Relaxed structures from a DFT study of self-trapped holes (a peroxide at charge +2) in amorphous Ga-Zn oxide (Ga:Zn = 2:1)

They can include metastable forms and reference structures, such as a clean host or a free molecule. Learned potentials proposed many of the starting structures, and made any amorphous part.

A periodic cell (Ga48O96Zn24, charge +2), relaxed in r2SCAN:
168
Lattice="12.9038 0 0 0 12.9038 0 0 0 12.9038" pbc="T T T"
Ga 5.566 2.701 0.052
O 6.703 6.257 0.09
O 9.029 0.263 0.221
O 10.952 2.715 0.158
Ga 9.141 3.27 0.243
Zn 2.529 4.702 0.182
O 5.797 0.732 0.328
O 9.406 5.113 0.31
Ga 12.216 10.876 0.334
Ga 4.76 9.348 0.469
O 4.318 11.1 0.529
O 0.896 3.585 0.552
O 3.742 3.074 0.669
O 1.809 0.679 1.004
O 9.098 10.365 1.144
O 11.529 12.496 1.11
O 11.949 6.079 1.381
O 6.368 8.925 1.366
O 11.708 9.411 1.365
Ga 9.718 12.033 1.517
O 3.618 8.423 1.629
Ga 5.251 12.284 1.552
Ga 7.016 7.145 1.706
Ga 1.884 7.704 1.662
O 2.05 5.875 1.835
O 8.839 7.276 1.836
O 5.927 3.106 1.89
Ga 10.158 6.026 1.852
Zn 12.899 0.703 2.004
O 8.975 2.7 2.02
Zn 0.395 4.732 2.031
Ga 7.64 10.014 2.107
O 6.838 11.715 2.345
Ga 4.146 3.291 2.459
Ga 2.554 0.496 2.687
Zn 10.678 2.99 2.686
Ga 7.41 2.907 2.927
O 12.342 2.321 2.998
O 4.094 12.457 2.997
O 5.923 6.917 3.134
Ga 12.132 9.105 3.08
Ga 4.587 8.167 3.221
O 0.949 8.386 3.175
O 9.414 12.288 3.304
O 3.067 2.145 3.427
O 10.398 4.925 3.372
O 1.013 12.745 3.442
O 4.109 4.643 3.621
O 7.489 4.5 3.815
O 11.053 7.764 3.834
O 8.051 9.346 3.812
Ga 7.675 12.602 3.796
O 7.157 1.428 3.991
O 0.561 4.738 3.972
Zn 2.475 5.576 3.954
O 5.086 9.757 4.006
O 3.22 7.49 4.247
O 11.961 10.608 4.159
Zn 5.762 5.304 4.309
Zn 12.103 6.141 4.493
Ga 0.156 2.995 4.561
Ga 9.033 5.067 4.642
Ga 9.446 8.289 4.625
Zn 3.816 11.213 4.55
Zn 10.248 11.209 4.784
Ga 0.443 11.682 4.825
Ga 1.864 8.661 4.945
O 1.93 10.54 4.897
Ga 6.649 9.9 4.973
O 8.575 6.768 5.112
Ga 3.076 2.24 5.327
O 7.151 11.639 5.289
O 1.306 1.85 5.453
Zn 6.219 1.791 5.63
O 4.377 1.103 5.813
O 0.944 7.031 5.772
O 9.704 9.527 5.99
O 12.04 2.905 6.085
O 9.295 3.942 6.108
O 2.024 6.04 6.065
O 5.303 6.106 6.086
O 9.601 12.392 6.121
O 6.306 3.586 6.225
O 3.198 3.819 6.223
O 11.386 5.833 6.237
Zn 3.886 7.255 6.223
O 12.536 12.596 6.247
Zn 7.079 6.914 6.323
O 6.542 8.769 6.405
O 4.412 11.278 6.461
O 2.817 8.705 6.63
Ga 11.015 4.176 6.911
Ga 0.208 1.379 6.961
Ga 7.966 12.279 7.024
Zn 4.885 4.439 7.139
O 6.673 0.681 7.179
Ga 7.788 3.945 7.195
O 12.392 8.983 7.217
Ga 4.926 12.899 7.218
Zn 12.458 7.073 7.262
Ga 2.213 4.671 7.51
Ga 10.675 9.505 7.545
Ga 3.327 10.204 7.516
Ga 10.831 12.649 7.453
O 7.601 5.711 7.742
O 11.53 1.318 8.085
Ga 6.345 9.374 8.106
O 7.079 11.048 8.194
O 1.453 1.294 8.33
O 0.767 4.223 8.433
O 2 11.098 8.365
O 11.224 11.098 8.419
O 9.06 0.047 8.527
Zn 0.358 10.203 8.462
O 10.866 4.24 8.747
O 3.703 4.644 8.676
O 4.596 9.376 8.704
O 7.877 3.095 8.776
O 4.331 0.132 8.901
O 12.441 6.676 9.138
O 10.191 8.588 9.149
O 7.269 8.203 9.245
Zn 2.405 12.764 9.269
Ga 8.321 1.449 9.404
Ga 7.181 6.298 9.394
Zn 1.461 2.661 9.607
Ga 12.4 4.903 9.622
Ga 11.325 1.687 9.85
Zn 9.265 4.072 9.845
Ga 7.191 11.568 10.013
Ga 11.719 8.055 10.111
O 5.654 5.817 10.209
O 0.232 9.229 10.194
Ga 8.693 8.911 10.252
Zn 10.596 11.43 10.328
O 8.741 10.718 10.44
Zn 4.658 1.079 10.494
O 9.651 2.236 10.516
O 12.544 2.894 10.531
Ga 4.031 4.28 10.508
O 8.551 5.705 10.499
Ga 4.524 9.745 10.521
O 7.173 0.479 10.567
O 11.52 0.168 10.835
O 5.81 10.916 10.934
O 2.448 3.35 11.041
O 5.155 2.836 11.125
O 2.891 0.419 11.211
O 2.89 10.122 11.17
O 12.508 5.249 11.513
Ga 1.307 9.369 11.661
Ga 5.255 6.579 11.82
O 11.166 7.641 11.809
O 4.897 8.38 11.813
O 3.789 5.514 11.937
O 8.582 8.173 11.922
O 11.067 10.482 11.908
Ga 8.458 6.368 12.204
Ga 12.432 3.554 12.263
Ga 7.475 0.801 12.389
Zn 2.684 11.825 12.42
Zn 10.813 0.799 12.451
Zn 2.404 1.926 12.482
O 7.538 2.679 12.485
Ga 12.48 6.747 12.642
O 1.119 7.832 12.826
Zn 10.102 9.081 12.9
O 1.068 10.772 12.867

A periodic cell (Ga48O96Zn24, charge +2), relaxed in HSE06:
168
Lattice="12.9038 0 0 0 12.9038 0 0 0 12.9038" pbc="T T T"
Ga 5.565 2.689 0.057
O 10.941 2.718 0.139
O 6.7 6.266 0.081
O 9.026 0.263 0.235
Zn 2.532 4.694 0.176
O 5.804 0.726 0.334
Ga 9.138 3.265 0.256
O 9.391 5.108 0.309
Ga 12.224 10.884 0.337
O 0.879 3.604 0.541
Ga 4.764 9.344 0.466
O 4.336 11.095 0.517
O 3.744 3.071 0.673
O 1.788 0.704 1.03
O 11.529 12.497 1.113
O 9.095 10.368 1.151
O 11.931 6.076 1.37
O 6.371 8.932 1.366
O 11.716 9.435 1.378
Ga 9.723 12.031 1.518
O 3.614 8.437 1.629
Ga 5.251 12.278 1.552
Ga 7.013 7.154 1.691
Ga 1.884 7.713 1.663
O 2.046 5.886 1.829
Ga 10.144 6.015 1.842
O 8.83 7.262 1.834
O 5.921 3.09 1.894
Zn 12.892 0.711 2.026
O 8.967 2.707 2.03
Zn 0.393 4.749 2.023
Ga 7.641 10.017 2.113
O 6.832 11.71 2.353
Ga 4.144 3.276 2.46
Ga 2.549 0.494 2.692
Zn 10.652 2.993 2.736
Ga 7.4 2.899 2.931
O 12.319 2.324 3.022
O 4.081 12.442 2.981
O 5.909 6.918 3.103
Ga 12.138 9.113 3.086
Ga 4.585 8.172 3.214
O 0.949 8.385 3.178
O 9.407 12.283 3.3
O 3.084 2.13 3.437
O 10.376 4.933 3.372
O 1.015 12.751 3.459
O 4.096 4.634 3.609
O 7.476 4.488 3.824
O 11.055 7.778 3.837
O 8.053 9.342 3.811
Ga 7.674 12.597 3.798
Zn 2.472 5.584 3.934
O 7.16 1.42 3.992
O 0.553 4.743 3.967
O 5.092 9.745 4.017
O 3.22 7.493 4.238
O 11.965 10.611 4.165
Zn 5.746 5.316 4.282
Zn 12.089 6.144 4.489
Ga 0.149 3.006 4.568
Ga 9.012 5.072 4.64
Ga 9.449 8.289 4.63
Zn 3.816 11.202 4.551
Zn 10.25 11.215 4.785
Ga 0.444 11.681 4.829
Ga 1.873 8.661 4.946
O 1.925 10.534 4.892
Ga 6.658 9.892 4.975
O 8.574 6.773 5.111
Ga 3.071 2.242 5.334
O 7.165 11.626 5.285
O 1.301 1.872 5.459
Zn 6.219 1.782 5.632
O 4.372 1.11 5.817
O 0.98 7.026 5.792
O 9.717 9.523 5.99
O 12.037 2.916 6.09
O 9.294 3.962 6.108
O 2.03 6.061 6.079
O 5.314 6.106 6.069
O 9.602 12.391 6.127
O 6.313 3.566 6.245
O 3.193 3.816 6.232
O 11.398 5.839 6.237
Zn 3.887 7.248 6.21
O 12.539 12.6 6.246
Zn 7.084 6.915 6.334
O 6.554 8.774 6.412
O 4.404 11.287 6.467
O 2.839 8.714 6.617
Ga 11.012 4.19 6.907
Ga 0.2 1.38 6.957
Ga 7.967 12.273 7.025
Zn 4.885 4.441 7.123
Ga 4.918 0.003 7.215
O 6.668 0.66 7.169
Ga 7.791 3.942 7.197
O 12.392 8.984 7.223
Zn 12.47 7.076 7.266
Ga 2.225 4.682 7.515
Ga 10.681 9.508 7.545
Ga 3.338 10.201 7.518
Ga 10.826 12.651 7.457
O 7.589 5.702 7.748
O 11.526 1.316 8.085
Ga 6.356 9.375 8.11
O 7.096 11.04 8.2
O 1.431 1.303 8.333
O 0.782 4.249 8.444
O 2.013 11.083 8.374
O 11.222 11.1 8.413
O 9.059 0.047 8.521
Zn 0.365 10.196 8.467
O 10.874 4.261 8.739
O 3.708 4.651 8.677
O 4.608 9.369 8.7
O 7.896 3.08 8.766
O 4.313 0.172 8.886
O 12.447 6.684 9.142
O 10.197 8.592 9.147
O 7.28 8.199 9.242
Zn 2.396 12.773 9.244
Ga 8.334 1.443 9.411
Ga 7.184 6.297 9.397
Zn 1.443 2.679 9.605
Ga 12.401 4.916 9.618
Ga 11.33 1.683 9.849
Zn 9.271 4.069 9.829
Ga 7.203 11.561 10.017
Ga 11.722 8.058 10.107
O 5.657 5.826 10.206
Ga 8.7 8.903 10.249
O 0.234 9.226 10.198
Zn 10.602 11.425 10.328
O 8.745 10.705 10.442
Zn 4.624 1.095 10.493
O 9.66 2.236 10.505
O 12.536 2.899 10.53
Ga 4.028 4.277 10.507
O 8.542 5.694 10.5
Ga 4.532 9.723 10.517
O 7.204 0.464 10.577
O 11.513 0.172 10.836
O 5.811 10.901 10.906
O 2.461 3.331 11.037
O 5.156 2.839 11.133
O 2.881 0.409 11.215
O 2.9 10.082 11.178
O 12.497 5.252 11.507
Ga 1.305 9.358 11.662
Ga 5.252 6.573 11.812
O 11.182 7.655 11.806
O 4.908 8.373 11.817
O 3.788 5.513 11.926
O 8.601 8.159 11.913
O 11.075 10.492 11.916
Ga 8.451 6.361 12.197
Ga 12.418 3.561 12.257
Ga 7.478 0.799 12.394
Zn 2.703 11.791 12.389
Zn 10.805 0.797 12.453
Zn 2.399 1.913 12.49
O 7.539 2.67 12.5
Ga 12.476 6.745 12.639
O 1.111 7.83 12.831
O 1.068 10.77 12.848
Zn 10.107 9.095 12.896

A periodic cell (Ga48O96Zn24, charge +1, net moment 1 μB), relaxed in r2SCAN:
168
Lattice="12.9038 0 0 0 12.9038 0 0 0 12.9038" pbc="T T T"
Zn 2.45 4.65 0.037
Ga 5.54 2.696 0.117
O 6.682 6.268 0.067
O 9.011 0.263 0.231
O 10.885 2.712 0.179
O 5.803 0.732 0.341
Ga 9.112 3.349 0.322
Ga 12.217 10.89 0.338
O 9.422 5.175 0.386
Ga 4.754 9.316 0.502
O 4.309 11.074 0.536
O 0.834 3.492 0.614
O 3.718 3.071 0.694
O 1.812 0.651 1.005
O 9.092 10.374 1.102
O 11.529 12.52 1.104
O 6.383 8.921 1.322
O 11.672 9.428 1.346
O 11.978 6.102 1.369
O 2.008 5.846 1.543
Ga 1.905 7.655 1.525
Ga 9.727 12.029 1.507
Ga 5.244 12.273 1.546
O 3.649 8.344 1.644
Ga 6.949 7.139 1.702
O 8.76 7.313 1.833
O 5.875 3.154 1.942
Zn 12.879 0.784 1.986
Ga 10.224 6.229 1.97
O 8.953 2.732 2.081
Zn 0.487 4.77 2.085
Ga 7.648 9.997 2.07
O 6.816 11.686 2.35
Ga 4.065 3.404 2.475
Ga 2.551 0.526 2.692
Zn 10.673 3.082 2.7
O 1.035 8.523 2.922
O 12.323 2.376 3.036
Ga 7.369 2.914 2.955
O 4.096 12.485 2.99
Ga 12.165 9.059 3.051
O 5.895 6.919 3.168
Ga 4.462 8.055 3.314
O 9.4 12.268 3.294
O 3.07 2.17 3.445
O 10.394 4.976 3.403
O 0.98 12.84 3.434
O 10.893 7.698 3.542
O 4.012 4.752 3.641
O 8.015 9.366 3.796
Ga 7.662 12.583 3.788
O 7.441 4.5 3.861
O 7.139 1.41 3.994
O 5.013 9.689 4.017
O 0.607 4.778 4.063
O 11.975 10.606 4.088
Zn 5.704 5.312 4.344
O 3.082 7.417 4.356
Zn 12.088 6.255 4.531
Ga 9.394 8.27 4.525
Zn 3.83 11.229 4.528
Ga 0.134 3.024 4.611
Ga 9.002 5.074 4.636
Zn 2.459 5.412 4.651
Zn 10.262 11.169 4.742
O 1.953 10.641 4.794
Ga 0.427 11.716 4.766
Ga 1.815 8.779 4.862
Ga 6.59 9.889 4.947
O 8.55 6.774 5.119
O 0.212 7.902 5.168
Ga 3.063 2.233 5.341
O 7.125 11.622 5.278
O 1.294 1.855 5.484
Zn 6.228 1.802 5.641
O 4.381 1.144 5.874
O 9.836 9.443 5.898
O 12.025 2.897 6.133
O 3.124 3.89 6.127
O 9.339 4.018 6.134
O 5.2 6.155 6.134
O 9.603 12.321 6.104
O 6.319 3.604 6.224
O 12.535 12.586 6.228
O 11.628 5.86 6.331
Zn 7.011 6.911 6.306
Zn 3.66 7.211 6.409
O 6.585 8.788 6.403
O 4.436 11.291 6.445
O 2.699 8.805 6.601
O 1.955 6.154 6.707
Ga 11.075 4.25 6.941
Ga 0.214 1.369 6.991
Ga 7.97 12.248 7.01
Zn 4.878 4.444 7.121
O 6.702 0.679 7.172
Ga 7.812 3.966 7.193
Zn 0.177 6.996 7.153
Ga 4.954 12.894 7.234
O 12.521 8.871 7.324
Ga 10.854 12.584 7.417
Ga 10.761 9.353 7.47
Ga 3.334 10.233 7.5
Ga 2.241 4.615 7.644
O 7.595 5.726 7.723
O 11.542 1.242 8.097
Ga 6.351 9.367 8.105
O 7.059 11.053 8.193
O 11.255 11.002 8.344
O 2.02 11.148 8.342
O 1.465 1.252 8.358
Zn 0.384 10.266 8.445
O 9.07 0.008 8.506
O 0.794 4.06 8.532
O 3.775 4.364 8.703
O 4.595 9.371 8.691
O 7.905 3.084 8.757
O 10.897 4.244 8.785
O 4.381 0.092 8.925
O 12.643 6.639 9.095
O 10.238 8.496 9.084
O 7.306 8.206 9.227
Zn 2.451 12.759 9.304
Ga 8.334 1.424 9.368
Ga 7.215 6.303 9.389
Ga 12.454 4.895 9.625
Zn 1.443 2.564 9.706
Ga 11.329 1.645 9.852
Zn 9.287 4.048 9.867
Ga 11.812 7.986 10.005
Ga 7.228 11.542 10.017
O 5.651 5.873 10.14
O 0.215 9.285 10.141
Ga 8.767 8.866 10.208
Zn 10.64 11.376 10.282
O 8.786 10.675 10.375
Zn 4.729 1 10.54
O 9.648 2.196 10.496
Ga 4.065 4.176 10.535
O 8.544 5.673 10.525
Ga 4.523 9.753 10.52
O 7.192 0.465 10.567
O 12.541 2.79 10.616
O 11.492 0.122 10.835
O 5.837 10.898 10.932
O 2.435 3.335 11.115
O 2.876 10.173 11.11
O 2.928 0.415 11.23
O 5.178 2.772 11.172
O 12.528 5.198 11.518
Ga 1.293 9.405 11.604
O 11.225 7.63 11.714
Ga 5.249 6.58 11.77
O 4.836 8.377 11.813
O 3.84 5.45 11.895
O 8.632 8.161 11.892
O 11.079 10.492 11.9
Ga 8.469 6.368 12.235
Ga 12.393 3.522 12.312
Ga 7.482 0.841 12.387
Zn 10.768 0.811 12.427
Zn 2.682 11.823 12.436
Zn 2.39 1.904 12.524
O 7.529 2.71 12.543
Ga 12.5 6.73 12.609
O 1.127 7.854 12.698
O 1.059 10.789 12.832
Zn 10.137 9.078 12.859

A periodic cell (Ga48O96Zn24, charge +1, net moment 1 μB), relaxed in HSE06:
168
Lattice="12.9038 0 0 0 12.9038 0 0 0 12.9038" pbc="T T T"
Zn 2.457 4.631 0.016
Ga 5.543 2.686 0.113
O 6.678 6.274 0.053
O 10.876 2.693 0.168
O 9.008 0.258 0.251
O 5.81 0.728 0.342
Ga 9.115 3.346 0.332
O 9.43 5.163 0.39
Ga 12.219 10.855 0.383
Ga 4.77 9.322 0.478
O 4.32 11.074 0.535
O 0.827 3.473 0.6
O 3.724 3.063 0.693
O 1.801 0.653 1.026
O 9.078 10.38 1.117
O 11.529 12.501 1.12
O 6.384 8.934 1.32
O 11.979 6.102 1.394
O 11.661 9.425 1.411
O 2.015 5.831 1.525
Ga 1.946 7.631 1.472
Ga 9.729 12.023 1.52
Ga 5.247 12.274 1.544
O 3.678 8.329 1.613
Ga 6.942 7.152 1.675
O 8.751 7.301 1.761
O 5.87 3.136 1.942
Zn 12.87 0.769 2.008
Ga 10.226 6.254 1.996
O 8.944 2.736 2.088
Zn 0.494 4.756 2.066
Ga 7.641 10.005 2.084
O 6.807 11.688 2.363
Ga 4.067 3.39 2.471
Ga 2.547 0.531 2.699
Zn 10.648 3.083 2.742
O 1.106 8.627 2.807
Ga 7.36 2.904 2.956
O 4.093 12.493 2.979
O 12.293 2.36 3.057
O 5.894 6.926 3.139
Ga 12.179 9.031 3.114
Ga 4.474 8.069 3.29
O 9.391 12.257 3.301
O 10.375 4.98 3.416
O 3.076 2.169 3.453
O 10.829 7.684 3.526
O 0.986 12.852 3.458
O 4.008 4.748 3.62
O 7.999 9.354 3.8
Ga 7.66 12.58 3.797
O 7.427 4.482 3.873
O 7.142 1.406 4
O 0.613 4.747 4.045
O 5.011 9.689 4.026
O 11.982 10.611 4.108
Zn 5.693 5.332 4.316
O 3.096 7.438 4.34
Zn 12.091 6.219 4.501
Ga 9.377 8.27 4.546
Zn 3.846 11.251 4.525
Ga 0.128 3.01 4.613
Ga 8.976 5.08 4.637
Zn 2.454 5.409 4.621
O 0.251 7.95 4.707
O 1.964 10.663 4.799
Zn 10.266 11.17 4.757
Ga 0.424 11.723 4.777
Ga 1.883 8.82 4.874
Ga 6.589 9.884 4.953
O 8.52 6.774 5.117
Ga 3.053 2.251 5.345
O 7.129 11.612 5.279
O 1.291 1.867 5.5
Zn 6.234 1.802 5.649
O 4.374 1.177 5.888
O 9.848 9.429 5.908
O 12.028 2.92 6.141
O 3.108 3.915 6.12
O 9.348 4.058 6.144
O 5.198 6.154 6.116
O 9.598 12.32 6.115
O 12.532 12.594 6.23
O 6.333 3.594 6.253
O 11.677 5.887 6.315
Zn 7.003 6.916 6.332
Zn 3.652 7.2 6.401
O 6.572 8.794 6.413
O 4.422 11.316 6.45
O 2.709 8.813 6.595
O 1.929 6.184 6.694
Ga 11.088 4.283 6.934
Ga 0.199 1.365 6.996
Ga 7.966 12.246 7.018
Zn 4.879 4.445 7.109
Ga 4.939 0.013 7.237
O 6.69 0.663 7.166
Ga 7.823 3.974 7.205
Zn 0.161 6.971 7.267
O 12.534 8.837 7.266
Ga 10.842 12.576 7.433
Ga 10.802 9.337 7.473
Ga 3.343 10.243 7.502
Ga 2.239 4.648 7.637
O 7.586 5.726 7.739
O 11.529 1.24 8.098
Ga 6.361 9.373 8.116
O 7.074 11.049 8.203
O 11.251 10.997 8.341
O 1.435 1.259 8.37
Zn 0.398 10.196 8.42
O 2.022 11.12 8.357
O 9.061 0.015 8.502
O 0.804 4.102 8.543
O 3.768 4.388 8.693
O 4.599 9.374 8.683
O 7.924 3.076 8.753
O 10.899 4.29 8.77
O 4.349 0.131 8.916
O 10.25 8.496 9.095
O 12.636 6.638 9.177
O 7.316 8.205 9.223
Zn 2.424 12.757 9.288
Ga 8.348 1.424 9.381
Ga 7.226 6.306 9.406
Zn 1.433 2.592 9.697
Ga 12.447 4.885 9.657
Ga 11.333 1.631 9.855
Zn 9.297 4.053 9.855
Ga 11.796 7.995 10.05
Ga 7.249 11.54 10.024
O 5.654 5.878 10.132
Ga 8.773 8.866 10.206
O 0.205 9.282 10.157
Zn 10.678 11.347 10.295
O 8.799 10.67 10.381
Zn 4.679 1.016 10.543
O 9.663 2.202 10.486
Ga 4.067 4.183 10.524
O 8.54 5.665 10.541
Ga 4.524 9.747 10.511
O 7.225 0.455 10.58
O 12.524 2.813 10.601
O 11.495 0.121 10.84
O 5.84 10.889 10.903
O 2.449 3.328 11.109
O 2.884 10.145 11.129
O 2.9 0.405 11.238
O 5.176 2.777 11.172
O 12.508 5.188 11.547
Ga 1.289 9.395 11.603
Ga 5.251 6.579 11.757
O 11.224 7.632 11.755
O 4.856 8.377 11.8
O 3.84 5.457 11.877
O 8.637 8.153 11.879
O 11.083 10.49 11.939
Ga 12.374 3.508 12.316
Ga 8.482 6.368 12.252
Ga 7.49 0.837 12.395
Zn 10.766 0.782 12.44
Zn 2.674 11.8 12.436
Zn 2.38 1.894 12.533
O 7.532 2.701 12.557
Ga 12.493 6.719 12.629
O 1.13 7.831 12.678
O 1.052 10.765 12.838
Zn 10.122 9.08 12.885

A periodic cell (Ga48O96Zn24), relaxed in r2SCAN:
168
Lattice="12.9038 0 0 0 12.9038 0 0 0 12.9038" pbc="T T T"
Zn 10.145 9.05 0.013
Ga 5.568 2.698 0.1
Zn 2.462 4.684 0.057
O 6.665 6.261 0.054
O 9.039 0.236 0.243
O 10.926 2.667 0.208
O 5.819 0.727 0.341
Ga 9.142 3.329 0.299
O 9.482 5.124 0.339
Ga 4.808 9.323 0.451
Ga 12.247 10.798 0.482
O 4.326 11.071 0.534
O 0.86 3.52 0.627
O 3.744 3.085 0.683
O 1.826 0.664 1.009
O 9.122 10.356 1.16
O 11.558 12.488 1.168
O 6.423 8.937 1.293
O 12.001 6.129 1.391
O 2.011 5.901 1.548
Ga 1.961 7.724 1.473
O 3.777 8.244 1.548
O 11.706 9.332 1.465
Ga 9.751 12.014 1.537
Ga 5.255 12.272 1.544
O 8.762 7.265 1.637
Ga 6.941 7.147 1.673
O 5.9 3.145 1.932
Zn 12.884 0.777 2.017
O 8.964 2.702 2.062
Zn 0.501 4.812 2.088
Ga 10.279 6.329 2.069
Ga 7.659 10 2.096
O 6.823 11.689 2.358
Ga 4.096 3.394 2.466
Ga 2.562 0.537 2.696
Zn 10.685 3.107 2.665
O 1.28 8.869 2.715
Ga 7.396 2.909 2.946
O 4.108 12.495 2.985
O 12.31 2.36 3.053
O 5.942 6.93 3.174
Ga 12.318 8.97 3.192
Ga 4.478 8.04 3.271
O 9.402 12.273 3.318
O 3.08 2.184 3.444
O 10.391 4.961 3.406
O 10.784 7.663 3.507
O 1.003 12.864 3.461
O 4.05 4.751 3.621
O 7.991 9.332 3.809
Ga 7.666 12.587 3.8
O 7.461 4.481 3.877
O 7.14 1.415 3.999
O 5 9.681 3.996
O 0.635 4.75 4.058
O 11.992 10.637 4.083
Zn 5.732 5.317 4.339
O 3.088 7.394 4.297
Zn 3.811 11.224 4.504
Ga 0.128 3.017 4.615
Zn 2.474 5.416 4.591
Zn 12.178 6.275 4.564
Ga 9.39 8.279 4.577
Ga 9.02 5.076 4.651
Ga 1.799 8.787 4.728
O 0.142 7.989 4.785
Zn 10.301 11.184 4.764
Ga 0.428 11.732 4.788
Ga 6.569 9.885 4.943
O 1.957 10.675 4.852
O 8.529 6.769 5.132
Ga 3.053 2.261 5.34
O 7.12 11.614 5.276
O 1.293 1.864 5.503
Zn 6.229 1.828 5.641
O 4.376 1.182 5.877
O 9.836 9.458 5.928
O 12.03 2.92 6.15
O 3.108 3.929 6.11
O 5.186 6.162 6.117
O 9.598 12.332 6.117
O 9.35 4.044 6.167
O 12.518 12.608 6.246
O 6.323 3.622 6.251
O 11.65 5.889 6.344
Zn 6.993 6.916 6.317
Zn 3.635 7.216 6.353
O 6.567 8.793 6.405
O 4.436 11.302 6.423
O 2.677 8.805 6.518
O 1.909 6.192 6.678
Ga 0.198 1.376 7.008
Ga 11.093 4.281 6.962
Ga 7.96 12.257 7.007
Zn 4.864 4.462 7.12
Ga 4.938 0.002 7.218
O 6.686 0.681 7.153
Ga 7.816 3.993 7.218
Zn 0.164 7.058 7.182
O 12.498 8.879 7.406
Ga 3.301 10.229 7.432
Ga 10.769 9.379 7.51
Ga 10.821 12.608 7.459
Ga 2.211 4.661 7.623
O 7.584 5.751 7.744
O 11.521 1.273 8.12
Ga 6.338 9.378 8.107
O 7.077 11.051 8.193
O 2.03 11.149 8.335
O 1.446 1.251 8.377
Zn 0.386 10.277 8.446
O 11.217 11.04 8.388
O 9.039 0.045 8.507
O 0.788 4.084 8.539
O 3.745 4.393 8.69
O 4.569 9.387 8.654
O 7.904 3.114 8.784
O 10.899 4.287 8.805
O 4.372 0.13 8.909
O 10.216 8.506 9.114
O 12.669 6.665 9.151
O 7.284 8.226 9.245
Zn 2.454 12.759 9.305
Ga 8.34 1.457 9.398
Ga 7.217 6.322 9.419
Zn 1.444 2.584 9.702
Ga 12.459 4.921 9.654
Ga 11.33 1.653 9.885
Zn 9.293 4.088 9.896
Ga 11.811 8.021 10.014
Ga 7.253 11.558 10.011
O 5.64 5.859 10.131
Ga 8.754 8.88 10.232
O 0.162 9.367 10.186
O 8.8 10.693 10.409
Zn 10.701 11.329 10.356
Zn 4.739 1.003 10.541
O 9.655 2.228 10.517
Ga 4.063 4.195 10.524
Ga 4.508 9.78 10.481
O 7.201 0.476 10.582
O 12.55 2.801 10.633
O 8.54 5.705 10.557
O 11.504 0.123 10.847
O 5.823 10.931 10.887
O 2.446 3.338 11.11
O 2.875 10.19 11.113
O 2.943 0.415 11.237
O 5.185 2.787 11.16
O 12.525 5.203 11.548
Ga 1.284 9.432 11.608
O 11.234 7.654 11.734
Ga 5.246 6.59 11.756
O 4.88 8.4 11.753
O 3.821 5.477 11.878
O 8.63 8.175 11.904
O 11.068 10.527 12.036
Ga 12.404 3.524 12.336
Ga 8.509 6.383 12.302
Ga 7.51 0.821 12.406
Zn 10.835 0.751 12.481
Zn 2.407 1.918 12.523
O 7.544 2.688 12.538
Zn 2.679 11.831 12.456
Ga 12.51 6.751 12.623
O 1.157 7.85 12.646
O 1.063 10.799 12.853
